Relaxed structures: amorphous Sn51Zn32In17 oxide

A learned potential made each cell by melting and quenching, and DFT then relaxed it at 0 K.

A cell of the glass, with its volume free (In6O59Sn19Zn12), relaxed in r2SCAN+rVV10:
96
Lattice="10.7141 0 0 0 10.7141 0 0 0 10.7141" pbc="T T T"
O 1.298 2.507 0.228
Sn 6.305 2.949 0.245
O 4.478 6.759 0.22
O 1.338 10.54 0.207
Sn 2.886 3.651 0.58
Sn 10.057 2.825 0.741
In 9.927 10.352 0.811
O 5.998 9.013 1.14
O 6.291 1.223 1.186
O 8.113 3.482 1.167
Sn 2.397 9.022 1.186
O 8.071 6.447 1.306
O 2.401 5.388 1.497
O 4.951 4.078 1.675
Zn 1.787 1.203 1.849
O 10.525 4.346 2.003
Sn 4.255 6.064 2.084
O 10.525 1.245 2.157
O 8.886 9.336 2.232
O 3.317 10.66 2.208
Sn 7.352 8.093 2.336
Sn 5.298 10.681 2.264
Zn 8.71 4.942 2.402
O 2.575 2.899 2.516
O 3.408 7.863 2.593
O 1.048 9.14 2.737
O 5.914 6.67 3.047
Sn 1.402 4.664 3.215
In 4.461 3.125 3.643
O 6.372 9.558 3.623
Zn 9.907 8.604 3.792
O 5.49 1.298 3.888
O 3.41 5.075 3.854
Zn 10.28 1.032 4.041
O 0.946 6.444 3.996
O 8.248 7.432 4.034
Sn 2.183 8.23 4.209
O 8.368 4.746 4.268
O 8.742 2.091 4.62
O 0.55 3.413 4.65
Sn 6.936 6.025 4.675
In 7.404 0.534 4.754
O 9.192 10.159 4.875
O 5.676 4.408 5.003
O 3.221 2.201 5.133
O 3.614 9.493 5.158
Zn 5.488 8.831 5.28
O 0.524 8.558 5.373
Zn 4.195 0.623 5.525
O 0.79 0.641 5.585
Sn 9.415 3.7 5.652
In 3.761 5.4 5.9
O 2.806 7.186 5.85
O 5.948 7.101 6.021
Zn 0.536 6.688 6.061
Sn 1.564 2.377 6.215
O 6.14 10.518 6.245
O 10.028 5.346 6.614
Sn 10.346 9.992 6.569
Zn 6.205 3.592 6.747
O 2.251 4.19 6.867
O 8.006 3.331 7.087
Zn 3.18 8.666 7.12
O 4.998 2.146 7.17
O 10.522 2.764 7.248
O 9.58 8.366 7.505
O 8.911 0.308 7.64
O 4.912 4.883 7.567
Zn 5.835 6.503 7.936
O 3.926 10.456 7.862
O 1.337 6.692 8.034
Sn 5.79 0.575 8.091
O 1.271 9.562 8.056
O 2.161 1.799 8.193
In 3.658 3.35 8.339
In 0.426 4.746 8.381
O 4.248 7.634 8.447
Sn 8.894 2.115 8.524
Zn 8.208 9.149 8.668
Sn 0.175 7.945 9.103
O 6.462 9.767 9.12
Sn 2.418 0.089 9.186
O 6.933 1.872 9.194
O 7.023 7.251 9.27
Zn 2.89 6.555 9.533
O 9.594 3.755 9.602
O 2.435 4.639 9.553
O 9.927 6.216 9.57
O 6.583 4.577 9.818
Sn 5.31 8.388 10.04
Sn 8.125 5.737 10.144
O 9.514 8.958 10.117
O 4.299 2.597 10.244
O 9.445 1.268 10.323
O 3.734 9.679 10.427
O 1.638 7.758 10.539

A cell of the glass, with its volume free (In6O59Sn19Zn12), relaxed in r2SCAN+rVV10:
96
Lattice="10.6538 0 0 0 10.6538 0 0 0 10.6538" pbc="T T T"
O 7.06 2.741 0.097
Zn 5.074 3.189 0.232
Sn 7.667 7.413 0.191
In 4.125 8.624 0.156
In 8.199 0.821 0.306
O 8.116 5.318 0.285
O 2.36 2.831 0.514
O 0.874 6.178 0.588
O 7.658 9.429 0.82
Zn 0.889 9.737 0.909
O 4.707 1.548 1.203
O 10.437 3.605 1.159
O 10.172 0.403 1.257
O 2.706 10.36 1.299
Zn 4.869 5.855 1.475
Sn 9.72 5.397 1.587
O 9.126 7.31 1.608
O 3.576 7.242 1.654
O 5.116 9.528 1.741
O 6.501 7.034 1.888
Zn 7.089 3.183 2.18
Zn 1.466 3.316 2.166
O 7.88 1.457 2.357
O 5.503 4.294 2.53
Sn 1.963 6.675 2.567
O 1.093 8.609 2.607
Sn 6.805 9.009 2.679
Sn 4.181 0.343 2.803
O 2.708 4.797 2.805
Sn 9.582 0.754 3.131
O 8.367 4.613 3.08
Zn 9.89 8.097 3.124
O 0.168 6.018 3.18
O 2.36 2.167 3.456
O 8.664 9.618 3.543
O 10.255 2.567 3.809
In 6.679 5.764 3.792
O 5.998 10.371 3.907
O 4.9 1.94 3.952
Sn 3.913 3.68 3.963
O 6.644 7.76 4.328
O 3.296 10.125 4.319
O 0.405 0.228 4.528
Sn 1.625 9.202 4.624
O 2.28 7.199 4.657
Sn 9.048 3.818 4.925
O 7.239 2.898 5.04
O 5.155 4.905 5.046
O 10.441 8.273 5.071
Sn 1.203 2.045 5.168
Sn 6.229 1.117 5.279
Zn 0.449 6.504 5.263
O 0.031 4.748 5.517
Zn 8.96 9.381 5.634
O 2.618 3.522 5.652
O 7.827 5.29 5.805
O 8.114 0.502 5.913
In 5.998 8.422 6.146
O 10.142 2.506 6.431
Sn 6.233 4.118 6.617
O 5.529 10.342 6.61
O 5.158 2.268 6.674
Zn 2.829 7.23 6.685
O 2.034 9.071 6.673
O 2.103 1.241 6.886
O 7.955 8.217 6.892
O 4.688 7.203 7.095
Zn 0.382 4.524 7.366
Sn 3.281 2.926 7.502
O 1.159 6.483 7.529
Sn 8.896 1.4 7.574
Zn 8.454 6.414 7.629
O 4.442 4.564 7.651
O 10.054 10.362 7.683
O 7.468 2.871 7.783
Sn 1.393 10.278 8.077
O 6.819 5.36 8.31
In 5.524 0.597 8.431
O 1.717 3.742 8.466
O 9.552 4.939 8.526
Zn 8.602 9.207 8.493
Sn 4.92 6.144 8.845
O 7.579 0.234 8.904
O 4.275 2.154 9.164
O 8.994 7.574 9.34
Sn 8.037 3.967 9.435
O 3.963 10.2 9.408
O 9.381 2.198 9.459
Sn 1.189 6.959 9.454
O 3.204 7.133 9.457
O 1.415 0.915 9.568
O 1.055 8.941 9.69
O 5.892 7.676 9.837
In 0.633 2.883 10.01
O 4.94 4.988 10.456
Sn 3.168 1.094 10.59

A cell of the glass, with its volume free (In6O59Sn19Zn12), relaxed in r2SCAN+rVV10:
96
Lattice="10.6936 0 0 0 10.6936 0 0 0 10.6936" pbc="T T T"
O 0.808 3.253 0.199
O 9.145 5.079 0.211
Sn 3.468 8.158 0.225
Sn 8.366 7.055 0.331
O 10.413 7.641 0.289
O 9.455 0.175 0.669
O 8.505 2.557 0.696
Sn 2.291 4.607 0.724
O 6.665 5.827 0.705
O 3.779 6.234 0.762
O 7.622 8.751 0.92
O 4.214 9.814 0.943
Zn 0.14 1.65 1.141
O 6.817 0.501 1.332
O 5.812 3.13 1.411
O 1.976 8.592 1.501
Zn 2.485 10.569 1.52
Zn 5.944 9.452 1.739
O 0.949 5.578 1.937
Zn 5.374 6.227 2.181
O 3.011 3.591 2.323
Sn 0.507 7.571 2.305
Zn 8.592 9.994 2.27
Sn 7.504 2.096 2.393
O 9.196 6.792 2.422
Sn 9.758 4.865 2.504
O 1.352 0.938 2.672
O 10.572 3.086 2.73
O 5.194 7.998 2.907
O 7.989 4.026 3.074
O 10.254 9.232 3.091
Sn 4.761 3.231 3.28
O 8.812 1.13 3.527
O 5.299 5.048 3.726
O 6.217 2.033 3.923
In 1.641 3 3.868
O 7.416 9.545 3.876
O 1.203 7.304 4.138
Sn 0.446 0.034 4.265
Zn 8.892 8.2 4.439
O 3.528 2.216 4.515
Zn 9.439 2.887 4.564
O 9.951 4.95 4.617
Zn 7.114 5.109 4.568
Sn 5.944 8.383 4.719
O 7.356 6.993 4.793
O 2.2 10.106 4.938
O 5.247 10.287 5.046
O 0.438 1.892 5.223
In 7.279 0.546 5.275
O 9.576 10.246 5.426
O 1.838 4.545 5.481
Sn 0.522 6.205 5.577
Sn 3.622 0.528 5.715
O 8.487 2.173 6.143
O 9.68 7.522 6.189
O 7.422 4.738 6.44
O 5.291 7.794 6.614
O 7.538 9.329 6.774
O 6.003 1.63 6.855
O 1.545 7.097 7.102
O 3.086 1.907 7.151
Sn 2.634 3.831 7.174
Zn 8.421 6.208 7.19
Sn 9.556 9.548 7.243
In 10.238 1.813 7.292
In 3.384 7.94 7.424
O 0.65 0.05 7.478
O 3.707 10.058 7.454
Sn 7.225 3.094 7.554
O 3.755 5.36 7.629
O 0.929 3.248 8.041
O 10.107 5.742 8.167
Sn 6.441 8.463 8.231
O 8.892 0.453 8.449
Zn 5.248 0.693 8.37
O 8.987 3.174 8.668
In 2.247 0.431 8.752
O 6.529 4.578 8.936
O 7.756 7.157 8.949
O 10.087 8.685 8.875
Sn 0.637 7.166 8.968
O 4.795 7.639 9.27
O 2.254 8.381 9.319
O 6.389 10.078 9.352
Sn 10.506 4.222 9.452
In 4.759 5.509 9.459
O 6.641 2.149 9.551
O 3.941 0.991 9.709
O 1.456 5.544 9.788
Sn 7.838 0.593 10.188
O 3.694 3.867 10.167
Zn 10.674 9.637 10.508
O 1.333 0.294 10.626
Zn 4.742 2.291 10.691
Sn 7.311 3.981 10.669

A cell of the glass, with its volume free (In8O62Sn19Zn12), relaxed in r2SCAN+rVV10:
101
Lattice="10.886 0 0 0 10.886 0 0 0 10.886" pbc="T T T"
Zn 9.182 8.977 0.147
Zn 6.851 3.476 0.444
O 0.027 9.779 0.508
O 8.572 4.323 0.745
Zn 3.765 8.217 0.651
Sn 6.052 0.084 0.789
O 4.578 1.473 0.852
O 0.633 4.16 0.91
O 3.004 5.586 0.91
O 7.73 7.669 0.892
Zn 1.086 6.144 1.013
O 9.789 1.819 1.051
Zn 2.497 3.646 1.141
O 7.923 10.287 1.201
O 5.299 4.117 1.462
O 2.533 9.881 1.633
O 6.967 1.816 1.752
Zn 8.037 5.953 1.779
Zn 4.717 5.915 1.971
Sn 10.124 3.695 2.21
Sn 8.661 0.784 2.461
O 4.338 7.827 2.462
In 6.485 8.376 2.53
O 0.736 7.154 2.615
In 0.677 9.201 2.553
O 5.532 10.31 2.641
Sn 5.219 2.541 2.724
O 3.186 2.931 2.738
O 6.495 6.246 2.9
O 9.443 5.428 2.963
O 9.828 10.14 3.155
O 9.622 2.276 3.522
In 3.778 9.599 3.527
O 0.788 4.295 3.728
O 6.699 3.511 3.816
Sn 10.86 6.18 4.238
O 7.841 0.5 4.329
O 1.886 9.467 4.305
O 7.247 8.514 4.442
Sn 2.315 3.276 4.484
O 4.593 1.734 4.562
In 6.353 5.403 4.777
Zn 10.692 1.322 5.042
O 9.894 7.913 5
Sn 8.845 9.685 4.951
O 1.711 1.527 5.058
In 7.724 2.455 5.303
O 3.489 4.585 5.336
O 4.952 6.899 5.335
O 1.365 6.912 5.491
O 4.788 9.723 5.455
O 9.74 5.24 5.698
O 10.523 10.435 5.813
Zn 3.182 6.489 5.99
Sn 1.146 8.996 6.146
Sn 5.047 0.713 6.19
O 9.555 2.355 6.209
Sn 6.129 8.258 6.216
O 6.327 3.943 6.342
O 7.315 6.518 6.601
O 6.872 1.255 6.808
Zn 4.355 3.798 6.836
O 7.796 9.394 6.778
In 9.347 7.072 6.892
Zn 1.926 1.405 7.092
O 1.279 3.248 7.145
Sn 10.199 3.93 7.188
O 2.318 10.437 7.199
O 2.69 7.923 7.337
O 4.025 2.019 7.546
O 10.81 8.42 7.684
O 5.322 10.517 7.876
O 4.732 5.329 8.03
Sn 6.742 4.95 8.052
O 10.492 5.759 8.133
O 5.411 8.046 8.204
O 8.442 3.999 8.286
Sn 3.729 9.348 8.344
Sn 7.418 10.794 8.296
O 9.191 0.68 8.659
In 1.096 7.194 8.898
Zn 1.602 3.71 9.037
O 2.263 5.531 9.137
O 10.591 3.412 9.332
O 7.598 6.231 9.376
O 7.926 9.201 9.479
Sn 4.585 1.847 9.637
O 3.527 0.076 9.697
O 5.778 3.671 9.668
O 6.462 0.972 9.839
O 1.125 1.126 9.825
In 9.482 5.247 9.943
Sn 10.128 1.616 10.018
Sn 4.05 5.155 9.967
Sn 6.55 7.835 9.98
O 2.519 8.59 9.965
O 3.158 3.235 10.129
O 10.671 6.881 10.62
Sn 1.835 10.412 10.72
O 5.094 6.656 10.771
O 5.369 9.247 10.874

A cell of the glass, with its volume free (In6O61Sn20Zn12), relaxed in r2SCAN+rVV10:
99
Lattice="10.8244 0 0 0 10.8244 0 0 0 10.8244" pbc="T T T"
O 4.596 9.002 0.12
Sn 7.095 5.108 0.162
O 6.345 6.896 0.284
O 5.667 3.599 0.517
Zn 8.062 10.445 0.595
O 6.433 0.57 0.673
Zn 9.906 7.003 0.675
Sn 4.544 0.118 0.885
O 1 7.29 0.856
O 2.388 3.713 1.028
O 9.608 1.045 1.071
O 3.506 5.941 1.112
O 2.674 10.75 1.212
O 8.14 3.813 1.341
Zn 2.025 1.786 1.396
Zn 7.012 2.258 1.405
Sn 4.895 7.36 1.522
Zn 1.847 9.013 1.486
O 10.695 4.788 1.608
Sn 1.654 5.712 1.947
In 4.203 4.032 2.047
O 8.751 9.534 2.138
O 4.311 1.856 2.223
O 8.668 6.562 2.199
O 3.501 8.343 2.539
Sn 10.268 0.117 2.741
O 5.467 5.576 2.799
O 1.07 1.261 2.948
Sn 9.107 4.662 2.935
O 6.135 8.453 2.946
O 0.538 9.284 2.917
O 6.936 1.544 3.187
Sn 8.07 8.087 3.336
O 9.717 2.835 3.519
O 2.006 4.332 3.508
O 1.502 6.823 3.772
Sn 5.142 1.55 4.071
Zn 0.81 2.712 4.057
O 7.545 4.079 4.283
In 4.488 8.627 4.335
O 4.201 10.695 4.406
O 9.278 0.396 4.47
O 4.601 3.453 4.573
O 10.045 5.393 4.551
Sn 8.207 2.127 4.656
Sn 5.953 5.296 4.726
O 7.477 6.703 4.805
O 9.504 8.299 4.804
Sn 0.795 8.491 4.755
Sn 1.218 5.303 5.131
O 4.778 6.859 5.442
O 1.018 10.387 5.428
O 6.429 1.517 5.7
O 2.745 8.524 5.687
O 0.939 3.426 5.866
Zn 2.906 10.634 5.949
Sn 9.171 6.586 5.963
O 0.427 6.917 6.24
In 10.143 0.199 6.425
O 2.794 5.236 6.463
O 8.99 2.269 6.557
In 3.978 3.501 6.684
O 5.935 4.637 6.665
O 3.208 1.545 6.8
O 8.179 10.27 6.856
Sn 3.282 7.078 6.978
O 4.818 10.08 7.048
O 9.264 4.966 7.295
Sn 6.481 0.311 7.359
O 7.997 7.31 7.505
In 10.702 3.246 7.644
O 10.466 9.27 7.588
In 7.661 3.538 7.733
Zn 6.336 6.299 7.946
O 0.506 1.169 7.996
O 4.773 7.386 8.269
O 6.456 1.993 8.396
Sn 8.583 9 8.439
O 2.619 9.925 8.539
O 2.053 7.226 8.561
Sn 2.587 1.189 8.696
O 3.505 3.23 8.788
Zn 10.058 5.988 8.835
Sn 4.62 9.296 8.948
O 6.619 9.624 8.903
O 0.573 4.583 9.149
O 6.63 4.739 9.092
Sn 0.931 8.746 9.054
O 9.462 2.656 9.43
O 9.939 7.798 9.58
O 4.327 0.746 9.739
Zn 5.208 2.697 9.687
O 8.845 10.568 9.655
Sn 10.441 0.913 10.018
Zn 2.174 4.028 9.983
O 1.45 1.875 10.251
O 8.951 5.585 10.401
O 0.609 10.006 10.529
Zn 10.016 3.941 10.788

A cell of the glass, with its volume free (In6O59Sn19Zn12), relaxed in r2SCAN+rVV10:
96
Lattice="10.6772 0 0 0 10.6772 0 0 0 10.6772" pbc="T T T"
Zn 2.083 1.691 0.048
O 6.712 2.818 0.416
O 0.241 6.95 0.394
O 9.702 3.824 0.504
Sn 4.692 3.885 0.483
O 10.194 9.626 0.482
Sn 7.225 0.845 0.595
Sn 7.811 4.551 0.832
O 3.351 5.366 0.931
Sn 9.075 8.023 0.909
In 1.301 5.23 1.011
Zn 1.161 8.831 0.961
O 2.619 0.104 1.209
O 5.973 5.149 1.372
O 1.297 2.961 1.485
O 7.499 9.341 1.499
O 8.37 6.316 1.553
O 4.503 8.976 1.805
O 5.819 0.653 2.066
O 8.725 1.117 2.054
Sn 10.024 2.646 2.17
O 4.204 3.221 2.37
O 8.499 3.791 2.823
O 1.707 8.551 2.757
O 9.713 7.862 3.049
Sn 6.113 9.368 2.962
Sn 2.987 10.006 3.089
Zn 5.52 5.096 3.216
Sn 2.266 3.02 3.262
O 1.7 4.987 3.26
Sn 5.23 1.901 3.547
Zn 8.965 6.138 3.456
O 3.32 1.216 3.769
O 0.44 2.091 3.816
Zn 8.339 0.757 3.941
O 7.183 5.75 4.19
O 4.431 6.364 4.157
O 4.49 9.435 4.225
Sn 0.422 8.577 4.274
O 6.106 3.41 4.396
O 6.427 0.452 4.488
O 9.666 10.089 4.678
O 3.307 3.564 4.877
O 9.71 4.918 4.868
O 6.754 8.582 4.899
Sn 7.963 3.964 5.032
Sn 2.802 5.606 5.035
O 1.81 9.847 5.024
O 1.258 7.052 5.306
O 8.533 2.012 5.483
Zn 10.552 1.101 5.579
In 5.994 6.505 5.724
Sn 5.371 9.952 5.948
Zn 2.716 2.326 6.182
In 8.445 9.203 6.193
In 10.633 5.823 6.44
O 4.183 0.753 6.607
O 1.699 4.707 6.617
O 9.149 7.372 6.605
O 4.185 5.759 6.708
O 1.361 1.146 6.784
O 7.301 4.989 6.769
O 3.948 8.824 6.856
Sn 2.322 10.061 7.094
O 9.485 0.072 7.263
O 6.878 10.248 7.285
O 6.526 7.471 7.58
Sn 8.057 1.433 7.668
O 3.469 2.914 7.819
O 9.094 3.089 7.832
O 6.284 2.289 7.992
Zn 4.431 7.382 8.043
O 0.886 9.066 8.146
Sn 2.996 4.763 8.25
Zn 6.378 4.202 8.315
Sn 8.252 6.503 8.281
O 10.193 5.807 8.486
Sn 4.563 1.461 8.604
O 2.727 6.642 8.751
O 3.161 0.025 8.97
Zn 6.691 9.058 9.094
In 10.484 3.493 9.199
Zn 1.003 7.36 9.208
In 10.319 10.448 9.227
O 4.798 4.767 9.321
O 8.317 0.634 9.612
O 7.601 5.125 9.572
O 8.374 8.107 9.594
O 1.627 4.271 9.718
O 0.453 1.556 9.802
O 5.075 8.172 9.794
O 5.695 0.098 9.967
O 3.942 2.196 10.416
O 2.568 8.347 10.549
Zn 3.875 6.855 10.623
Sn 3.982 9.734 10.636
